Relaxed structures from a DFT study of Al(CH3)2BrCl adsorbed on Al-terminated Al3Ti(110)

They can include metastable forms and reference structures, such as a clean host or a free molecule. Learned potentials proposed many of the starting structures, and made any amorphous part.

A slab (Al67BrC2ClH6Ti18), relaxed in rev-vdW-DF2 with the first 48 atoms held:
95
Lattice="10.842 0 0 -2.7105 12.9145 0 0 0 27.5" pbc="T T F"
Al 1.355 2.152 6
Al 4.066 2.152 6
Al 6.776 2.152 6
Al 9.487 2.152 6
Al -1.355 6.457 6
Al 1.355 6.457 6
Al 4.066 6.457 6
Al 6.776 6.457 6
Al -1.355 10.762 6
Al 1.355 10.762 6
Al 4.066 10.762 6
Al 6.776 10.762 6
Al 0 0 7.355
Ti 2.711 0 7.355
Al 5.421 0 7.355
Ti 8.132 0 7.355
Ti 0 4.305 7.355
Al 2.71 4.305 7.355
Ti 5.421 4.305 7.355
Al 8.132 4.305 7.355
Al 0 8.61 7.355
Ti 2.711 8.61 7.355
Al 5.421 8.61 7.355
Ti 8.131 8.61 7.355
Al 1.355 2.152 8.71
Al 4.066 2.152 8.71
Al 6.776 2.152 8.71
Al 9.487 2.152 8.71
Al -1.355 6.457 8.71
Al 1.355 6.457 8.71
Al 4.066 6.457 8.71
Al 6.776 6.457 8.71
Al -1.355 10.762 8.71
Al 1.355 10.762 8.71
Al 4.066 10.762 8.71
Al 6.776 10.762 8.71
Ti 0 0 10.066
Al 2.711 0 10.066
Ti 5.421 0 10.066
Al 8.132 0 10.066
Al 0 4.305 10.066
Ti 2.71 4.305 10.066
Al 5.421 4.305 10.066
Ti 8.132 4.305 10.066
Ti 0 8.61 10.066
Al 2.711 8.61 10.066
Ti 5.421 8.61 10.066
Al 8.131 8.61 10.066
Al 1.354 2.153 11.408
Al 4.067 2.153 11.411
Al 6.775 2.153 11.409
Al 9.488 2.153 11.408
Al -1.352 6.458 11.374
Al 1.352 6.458 11.375
Al 4.061 6.451 11.414
Al 6.78 6.451 11.411
Al -1.358 10.765 11.411
Al 1.358 10.766 11.411
Al 4.065 10.76 11.408
Al 6.776 10.76 11.408
Ti 2.711 0.007 12.788
Ti 8.132 0.001 12.785
Ti -0.001 4.309 12.766
Ti 5.42 4.308 12.757
Ti 2.706 8.601 12.769
Ti 8.135 8.602 12.768
Al -0.001 8.641 12.948
Al 0 0.002 12.968
Al 5.421 0.007 12.973
Al 2.715 4.324 12.963
Al 8.127 4.323 12.96
Al 5.42 8.56 13.036
Al -1.336 6.475 14.002
Al 1.333 6.476 14.002
Al 1.354 2.16 14.063
Al 4.072 2.173 14.065
Al 6.771 2.171 14.063
Al 9.486 2.157 14.064
Al -1.36 10.759 14.069
Al 1.361 10.759 14.068
Al 4.062 10.756 14.058
Al 6.779 10.755 14.056
Al 4.05 6.426 14.181
Al 6.792 6.425 14.174
H 5.404 9.137 16.272
Cl 3.661 6.097 16.566
Br 7.243 6.077 16.723
C 5.299 9.012 17.363
H 4.362 9.511 17.664
Al 5.29 7.113 17.835
H 6.134 9.551 17.839
H 5.184 5.247 19.605
C 5.181 6.347 19.628
H 4.26 6.667 20.14
H 6.031 6.669 20.25

A slab (Al67BrC2ClH6Ti18), relaxed in rev-vdW-DF2 with the first 48 atoms held:
95
Lattice="10.842 0 0 -2.7105 12.9145 0 0 0 27.5" pbc="T T F"
Al 1.355 2.152 6
Al 4.066 2.152 6
Al 6.776 2.152 6
Al 9.487 2.152 6
Al -1.355 6.457 6
Al 1.355 6.457 6
Al 4.066 6.457 6
Al 6.776 6.457 6
Al -1.355 10.762 6
Al 1.355 10.762 6
Al 4.066 10.762 6
Al 6.776 10.762 6
Al 0 0 7.355
Ti 2.711 0 7.355
Al 5.421 0 7.355
Ti 8.132 0 7.355
Ti 0 4.305 7.355
Al 2.71 4.305 7.355
Ti 5.421 4.305 7.355
Al 8.132 4.305 7.355
Al 0 8.61 7.355
Ti 2.711 8.61 7.355
Al 5.421 8.61 7.355
Ti 8.131 8.61 7.355
Al 1.355 2.152 8.71
Al 4.066 2.152 8.71
Al 6.776 2.152 8.71
Al 9.487 2.152 8.71
Al -1.355 6.457 8.71
Al 1.355 6.457 8.71
Al 4.066 6.457 8.71
Al 6.776 6.457 8.71
Al -1.355 10.762 8.71
Al 1.355 10.762 8.71
Al 4.066 10.762 8.71
Al 6.776 10.762 8.71
Ti 0 0 10.066
Al 2.711 0 10.066
Ti 5.421 0 10.066
Al 8.132 0 10.066
Al 0 4.305 10.066
Ti 2.71 4.305 10.066
Al 5.421 4.305 10.066
Ti 8.132 4.305 10.066
Ti 0 8.61 10.066
Al 2.711 8.61 10.066
Ti 5.421 8.61 10.066
Al 8.131 8.61 10.066
Al 6.772 2.149 11.409
Al 1.354 2.158 11.424
Al 4.067 2.152 11.383
Al 9.482 2.153 11.387
Al 1.353 6.454 11.426
Al 4.067 6.457 11.383
Al 6.772 6.459 11.407
Al 9.482 6.457 11.385
Al -1.352 10.763 11.414
Al 1.357 10.761 11.414
Al 4.069 10.759 11.411
Al 6.781 10.765 11.41
Ti -0.022 4.305 12.748
Ti 2.715 0.017 12.783
Ti 8.133 0 12.779
Ti 5.417 4.305 12.767
Ti 2.715 8.59 12.785
Ti 8.132 8.612 12.778
Al 8.118 4.304 12.946
Al 0.009 0.028 13.004
Al 2.691 4.307 12.968
Al 0.009 8.583 13.009
Al 5.426 8.62 12.959
Al 2.715 12.902 12.964
Al 4.081 2.143 14.023
Al 9.468 2.169 14.023
Al 9.468 6.441 14.019
Al 4.082 6.466 14.019
Al 6.774 2.157 14.063
Al 6.775 6.452 14.061
Al -1.348 10.773 14.067
Al 1.356 10.758 14.069
Al 4.062 10.755 14.068
Al 6.779 10.762 14.064
Al 1.338 2.204 14.192
Al 1.337 6.405 14.204
H 9.29 4.316 16.206
Cl 1.563 6.226 16.61
Br 1.606 2.427 16.763
C 9.478 4.445 17.284
H 8.992 5.385 17.596
Al 0.542 4.467 17.728
H 8.967 3.621 17.809
C 1.299 4.567 19.527
H 2.399 4.565 19.512
H 0.975 5.488 20.037
H 0.972 3.715 20.144

A slab (Al67BrC2ClH6Ti18), relaxed in rev-vdW-DF2 with the first 48 atoms held:
95
Lattice="10.842 0 0 -2.7105 12.9145 0 0 0 27.5" pbc="T T F"
Al 1.355 2.152 6
Al 4.066 2.152 6
Al 6.776 2.152 6
Al 9.487 2.152 6
Al -1.355 6.457 6
Al 1.355 6.457 6
Al 4.066 6.457 6
Al 6.776 6.457 6
Al -1.355 10.762 6
Al 1.355 10.762 6
Al 4.066 10.762 6
Al 6.776 10.762 6
Al 0 0 7.355
Ti 2.711 0 7.355
Al 5.421 0 7.355
Ti 8.132 0 7.355
Ti 0 4.305 7.355
Al 2.71 4.305 7.355
Ti 5.421 4.305 7.355
Al 8.132 4.305 7.355
Al 0 8.61 7.355
Ti 2.711 8.61 7.355
Al 5.421 8.61 7.355
Ti 8.131 8.61 7.355
Al 1.355 2.152 8.71
Al 4.066 2.152 8.71
Al 6.776 2.152 8.71
Al 9.487 2.152 8.71
Al -1.355 6.457 8.71
Al 1.355 6.457 8.71
Al 4.066 6.457 8.71
Al 6.776 6.457 8.71
Al -1.355 10.762 8.71
Al 1.355 10.762 8.71
Al 4.066 10.762 8.71
Al 6.776 10.762 8.71
Ti 0 0 10.066
Al 2.711 0 10.066
Ti 5.421 0 10.066
Al 8.132 0 10.066
Al 0 4.305 10.066
Ti 2.71 4.305 10.066
Al 5.421 4.305 10.066
Ti 8.132 4.305 10.066
Ti 0 8.61 10.066
Al 2.711 8.61 10.066
Ti 5.421 8.61 10.066
Al 8.131 8.61 10.066
Al 1.36 2.159 11.412
Al 4.069 2.152 11.374
Al 6.773 2.152 11.374
Al 9.482 2.159 11.414
Al -1.354 6.456 11.409
Al 1.354 6.457 11.411
Al 4.067 6.457 11.409
Al 6.775 6.457 11.408
Al -1.355 10.764 11.408
Al 1.352 10.758 11.41
Al 4.069 10.759 11.411
Al 6.776 10.764 11.408
Ti 2.714 0.008 12.767
Ti 8.127 0.009 12.77
Ti 0 4.302 12.758
Ti 5.421 4.301 12.766
Ti 2.71 8.603 12.788
Ti 8.131 8.609 12.785
Al 2.71 12.884 12.948
Al 0 0.05 13.036
Al 2.706 4.287 12.961
Al 8.136 4.284 12.963
Al 0 8.602 12.973
Al 5.42 8.608 12.968
Al 4.085 2.134 14.003
Al 6.754 2.133 14.001
Al -1.351 6.439 14.063
Al 1.349 6.437 14.065
Al 4.066 6.45 14.063
Al 6.777 6.453 14.064
Al -1.352 10.768 14.057
Al 1.35 10.764 14.067
Al 4.071 10.766 14.069
Al 6.773 10.769 14.058
Al 1.372 2.184 14.173
Al 9.471 2.184 14.184
H 8.119 12.373 16.277
Cl 9.081 2.513 16.566
Br 1.819 2.521 16.726
C 7.999 12.502 17.367
H 7.055 12.012 17.657
Al -0.135 1.488 17.836
H -2.018 11.96 17.856
C -0.251 2.249 19.631
H -0.241 3.349 19.613
H 9.663 1.932 20.133
H 0.591 1.917 20.259

A slab (Al67BrC2ClH6Ti18), relaxed in rev-vdW-DF2 with the first 48 atoms held:
95
Lattice="10.842 0 0 -2.7105 12.9145 0 0 0 27.5" pbc="T T F"
Al 1.355 2.152 6
Al 4.066 2.152 6
Al 6.776 2.152 6
Al 9.487 2.152 6
Al -1.355 6.457 6
Al 1.355 6.457 6
Al 4.066 6.457 6
Al 6.776 6.457 6
Al -1.355 10.762 6
Al 1.355 10.762 6
Al 4.066 10.762 6
Al 6.776 10.762 6
Al 0 0 7.355
Ti 2.711 0 7.355
Al 5.421 0 7.355
Ti 8.132 0 7.355
Ti 0 4.305 7.355
Al 2.71 4.305 7.355
Ti 5.421 4.305 7.355
Al 8.132 4.305 7.355
Al 0 8.61 7.355
Ti 2.711 8.61 7.355
Al 5.421 8.61 7.355
Ti 8.131 8.61 7.355
Al 1.355 2.152 8.71
Al 4.066 2.152 8.71
Al 6.776 2.152 8.71
Al 9.487 2.152 8.71
Al -1.355 6.457 8.71
Al 1.355 6.457 8.71
Al 4.066 6.457 8.71
Al 6.776 6.457 8.71
Al -1.355 10.762 8.71
Al 1.355 10.762 8.71
Al 4.066 10.762 8.71
Al 6.776 10.762 8.71
Ti 0 0 10.066
Al 2.711 0 10.066
Ti 5.421 0 10.066
Al 8.132 0 10.066
Al 0 4.305 10.066
Ti 2.71 4.305 10.066
Al 5.421 4.305 10.066
Ti 8.132 4.305 10.066
Ti 0 8.61 10.066
Al 2.711 8.61 10.066
Ti 5.421 8.61 10.066
Al 8.131 8.61 10.066
Al 1.347 2.141 11.419
Al 9.495 2.142 11.421
Al 4.062 2.151 11.413
Al 6.779 2.153 11.416
Al -1.348 6.467 11.414
Al 1.348 6.466 11.415
Al 4.063 6.457 11.413
Al 6.78 6.459 11.411
Al -1.354 10.762 11.394
Al 1.357 10.76 11.4
Al 4.065 10.763 11.406
Al 6.774 10.765 11.399
Ti 0 4.306 12.839
Ti 5.421 4.305 12.784
Ti 2.722 8.616 12.762
Ti 8.122 8.63 12.765
Ti 0.011 12.897 12.764
Ti 5.409 12.91 12.762
Al 0 0.005 12.868
Al 0.001 8.596 12.884
Al 2.715 4.31 13.007
Al 8.128 4.306 13.005
Al 5.422 8.62 12.965
Al 2.71 12.909 12.967
Al 1.377 2.12 14.136
Al 4.072 2.14 14.069
Al 6.768 2.142 14.073
Al 9.465 2.12 14.141
Al 1.379 6.493 14.131
Al 4.078 6.473 14.066
Al 6.768 6.475 14.064
Al 9.464 6.493 14.127
Al 1.355 10.745 14.053
Al -1.354 10.764 14.052
Al 4.065 10.763 14.059
Al 6.776 10.782 14.053
Al -0.004 4.31 15.787
Cl 0.002 1.375 16.044
Br 0.003 7.224 16.285
H 8.317 4.838 16.424
H 2.471 4.931 16.493
H 2.13 3.24 16.907
C 1.686 4.247 16.853
C 9.149 4.256 16.855
H 8.782 3.23 17.019
H 9.373 4.687 17.846
H 1.434 4.549 17.884

A slab (Al67BrC2ClH6Ti18), relaxed in rev-vdW-DF2 with the first 48 atoms held:
95
Lattice="10.842 0 0 -2.7105 12.9145 0 0 0 27.5" pbc="T T F"
Al 1.355 2.152 6
Al 4.066 2.152 6
Al 6.776 2.152 6
Al 9.487 2.152 6
Al -1.355 6.457 6
Al 1.355 6.457 6
Al 4.066 6.457 6
Al 6.776 6.457 6
Al -1.355 10.762 6
Al 1.355 10.762 6
Al 4.066 10.762 6
Al 6.776 10.762 6
Al 0 0 7.355
Ti 2.711 0 7.355
Al 5.421 0 7.355
Ti 8.132 0 7.355
Ti 0 4.305 7.355
Al 2.71 4.305 7.355
Ti 5.421 4.305 7.355
Al 8.132 4.305 7.355
Al 0 8.61 7.355
Ti 2.711 8.61 7.355
Al 5.421 8.61 7.355
Ti 8.131 8.61 7.355
Al 1.355 2.152 8.71
Al 4.066 2.152 8.71
Al 6.776 2.152 8.71
Al 9.487 2.152 8.71
Al -1.355 6.457 8.71
Al 1.355 6.457 8.71
Al 4.066 6.457 8.71
Al 6.776 6.457 8.71
Al -1.355 10.762 8.71
Al 1.355 10.762 8.71
Al 4.066 10.762 8.71
Al 6.776 10.762 8.71
Ti 0 0 10.066
Al 2.711 0 10.066
Ti 5.421 0 10.066
Al 8.132 0 10.066
Al 0 4.305 10.066
Ti 2.71 4.305 10.066
Al 5.421 4.305 10.066
Ti 8.132 4.305 10.066
Ti 0 8.61 10.066
Al 2.711 8.61 10.066
Ti 5.421 8.61 10.066
Al 8.131 8.61 10.066
Al 1.352 2.15 11.409
Al 4.069 2.15 11.41
Al 6.776 2.156 11.411
Al 9.487 2.155 11.411
Al -1.352 6.462 11.412
Al 1.359 6.458 11.374
Al 4.062 6.458 11.374
Al 6.774 6.462 11.414
Al -1.356 10.76 11.407
Al 1.356 10.763 11.409
Al 4.065 10.763 11.41
Al 6.777 10.76 11.405
Ti 8.131 0.004 12.786
Ti 0.006 4.314 12.761
Ti 5.414 4.314 12.763
Ti 2.71 8.61 12.766
Ti 8.131 8.601 12.771
Ti 0 12.912 12.787
Al 2.71 4.279 12.947
Al 0 0.004 12.974
Al 5.421 0.005 12.969
Al 8.131 4.358 13.011
Al -0.005 8.593 12.976
Al 5.426 8.59 12.981
Al 1.376 6.447 14.002
Al 4.042 6.445 14
Al 1.35 2.16 14.066
Al 4.07 2.161 14.067
Al 6.773 2.17 14.063
Al 9.49 2.17 14.064
Al -1.359 10.752 14.055
Al 1.356 10.76 14.064
Al 4.066 10.763 14.065
Al 6.779 10.755 14.053
Al -1.34 6.476 14.174
Al 6.76 6.473 14.186
H 8.057 9.454 16.527
Cl 6.363 6.332 16.574
Br -0.897 6.352 16.729
C 7.953 9.229 17.601
Al 7.981 7.298 17.908
H 7.008 9.678 17.947
H 8.776 9.738 18.129
H 7.904 5.293 19.524
C 7.882 6.388 19.634
H 6.952 6.65 20.165
H 8.722 6.675 20.285
